Relaxed point defects in Ga2SeS2 (I41md)

Each is one defect in a periodic cell, named by the atoms that it adds and removes. Nearby atoms may have rearranged, and its site needn't be the most stable one. Unless it was free, the lattice is the bulk crystal's, which may come from another functional.

Ga in place of one Se atom (Ga21S20Se9, charge -3), loosely relaxed in r2SCAN+rVV10:
50
Lattice="0 0 -10.3531 10.2824 3.4275 -5.1766 3.4275 -10.2824 -5.1766" pbc="T T T"
Ga 12.105 -3.519 -18.141
Se 9.878 -6.758 -16.842
S 11.881 -3.436 -15.861
S 8.503 -3.297 -15.87
Ga 10.224 -1.786 -15.472
Ga 10.262 1.898 -15.521
Ga 10.113 -4.938 -15.415
Ga 13.497 -6.88 -15.227
Se 6.793 -6.968 -14.349
Se 6.988 0.195 -14.161
S 3.399 -8.612 -13.297
S 3.388 -5.227 -13.295
S 10.278 1.674 -13.294
S 10.087 -5.057 -13.166
S 10.357 -1.703 -13.192
Ga 11.922 -6.828 -13.13
Ga 4.955 -6.926 -12.911
Ga 8.66 -6.818 -12.885
Ga 4.994 0.052 -12.925
Ga 8.59 -0.252 -12.351
Se 6.487 -3.744 -11.861
Ga 7.179 -1.662 -10.829
S 1.718 -0.051 -10.763
S 11.993 -6.827 -10.703
S 5.329 -0.03 -10.685
S 5.079 -7.043 -10.629
S 8.502 -6.888 -10.603
Ga 6.871 -8.521 -10.31
Ga 6.743 -5.419 -10.308
S 9.016 0.991 -10.348
Ga 6.859 1.646 -10.228
Se 3.438 -3.415 -9.255
Se 10.267 -3.535 -9.249
S 6.969 -1.76 -8.389
S 6.757 -8.674 -8.081
S 6.821 -5.152 -8.048
S 6.692 1.754 -7.964
Ga 5.343 -3.345 -7.887
Ga 8.414 -3.43 -7.806
Ga 1.559 -3.349 -7.814
Se 3.454 -6.888 -6.648
Se 3.594 -0.052 -6.62
Se 10.292 0.009 -6.609
S 5.199 -3.449 -5.584
S 1.829 -3.434 -5.525
Ga 3.47 -8.802 -5.241
Ga 3.497 -5.022 -5.232
Ga 3.545 -1.875 -5.135
S 3.609 -1.782 -2.895
Ga 1.606 -0.26 -2.883

Ga in place of one Se atom (Ga21S20Se9, charge +2, atomic moments summing to 0.6 μB), loosely relaxed in r2SCAN+rVV10:
50
Lattice="0 0 -10.3531 10.2824 3.4275 -5.1766 3.4275 -10.2824 -5.1766" pbc="T T T"
Ga 12.141 -3.263 -18.083
Se 10.856 -6.842 -16.89
S 8.624 -3.539 -15.829
S 12.049 -3.305 -15.816
Ga 10.441 -4.939 -15.467
Ga 10.222 -1.861 -15.535
Ga 10.252 1.875 -15.503
Se 7.072 -6.852 -14.315
Se 6.616 -0.046 -14.314
S 3.516 -5.1 -13.268
S 10.174 -1.772 -13.268
S 3.498 -8.412 -13.232
S 10.596 -5.191 -13.219
S 10.188 1.543 -13.227
Ga 8.974 -6.875 -12.863
Ga 12.305 -6.855 -12.946
Ga 5.178 -6.69 -12.938
Ga 8.51 -0.184 -12.935
Ga 4.711 -0.005 -12.864
Se 6.841 -3.431 -11.748
Ga 10.27 3.423 -11.631
S 5.139 -6.744 -10.673
S 8.548 -0.12 -10.671
S 8.557 -6.97 -10.599
S 12.002 -6.837 -10.615
S 1.68 -0.027 -10.62
S 5.128 0.1 -10.6
Ga 6.719 -8.382 -10.317
Ga 6.928 -5.279 -10.298
Ga 6.76 -1.587 -10.293
Ga 6.964 1.515 -10.318
Se 3.382 -3.466 -9.187
Se 10.313 -3.411 -9.188
S 6.515 -8.63 -8.069
S 7.174 1.755 -8.07
S 6.864 -5.141 -8.026
S 6.828 -1.73 -8.022
Ga 5.264 -3.434 -7.754
Ga 8.429 -3.437 -7.757
Ga 1.548 -3.607 -7.734
Se 3.478 -6.872 -6.59
Se 10.211 0.011 -6.586
Se 2.822 -0.027 -6.532
S 1.635 -3.566 -5.465
S 5.06 -3.327 -5.474
Ga 3.431 -8.74 -5.158
Ga 3.463 -5.005 -5.181
Ga 3.238 -1.932 -5.112
S 3.08 -1.683 -2.862
Ga 1.377 -0.014 -2.595

Ga in place of one Se atom (Ga21S20Se9, charge -2, atomic moments summing to 0.5 μB), loosely relaxed in r2SCAN+rVV10:
50
Lattice="0 0 -10.3531 10.2824 3.4275 -5.1766 3.4275 -10.2824 -5.1766" pbc="T T T"
Ga 12.104 -3.515 -18.15
Se 9.924 -6.775 -16.851
S 11.907 -3.451 -15.867
S 8.521 -3.29 -15.889
Ga 10.126 -4.932 -15.451
Ga 10.257 -1.793 -15.487
Ga 10.226 1.86 -15.524
Se 6.756 -6.924 -14.395
Se 7.01 0.241 -14.176
S 3.404 -8.621 -13.293
S 3.375 -5.211 -13.297
S 10.262 1.654 -13.283
S 10.076 -5.07 -13.181
S 10.387 -1.712 -13.208
Ga 11.723 -6.819 -13.015
Ga 4.938 -6.905 -12.927
Ga 8.585 -6.813 -12.918
Ga 5.041 0.062 -12.937
Ga 8.643 -0.229 -12.393
Se 6.495 -3.695 -11.864
Ga 7.224 -1.623 -10.813
S 1.674 -0.07 -10.806
S 11.957 -6.835 -10.673
S 5.369 -0.034 -10.699
S 5.067 -7.022 -10.648
S 8.477 -6.879 -10.635
Ga 6.848 -8.507 -10.352
Ga 6.728 -5.39 -10.319
S 9.068 1 -10.273
Ga 6.883 1.654 -10.225
Ga 10.047 3.119 -9.557
Se 10.283 -3.53 -9.271
Se 3.441 -3.371 -9.293
S 6.993 -1.74 -8.403
S 6.751 -8.69 -8.106
S 6.825 -5.139 -8.058
S 6.635 1.747 -7.961
Ga 5.349 -3.328 -7.925
Ga 1.588 -3.355 -7.828
Ga 8.429 -3.427 -7.827
Se 3.443 -6.894 -6.648
Se 3.508 -0.051 -6.643
Se 10.318 0.003 -6.629
S 5.196 -3.441 -5.619
S 1.826 -3.434 -5.536
Ga 3.437 -8.79 -5.239
Ga 3.497 -5.019 -5.235
Ga 3.54 -1.881 -5.175
S 3.633 -1.778 -2.916
Ga 1.779 -0.268 -2.838
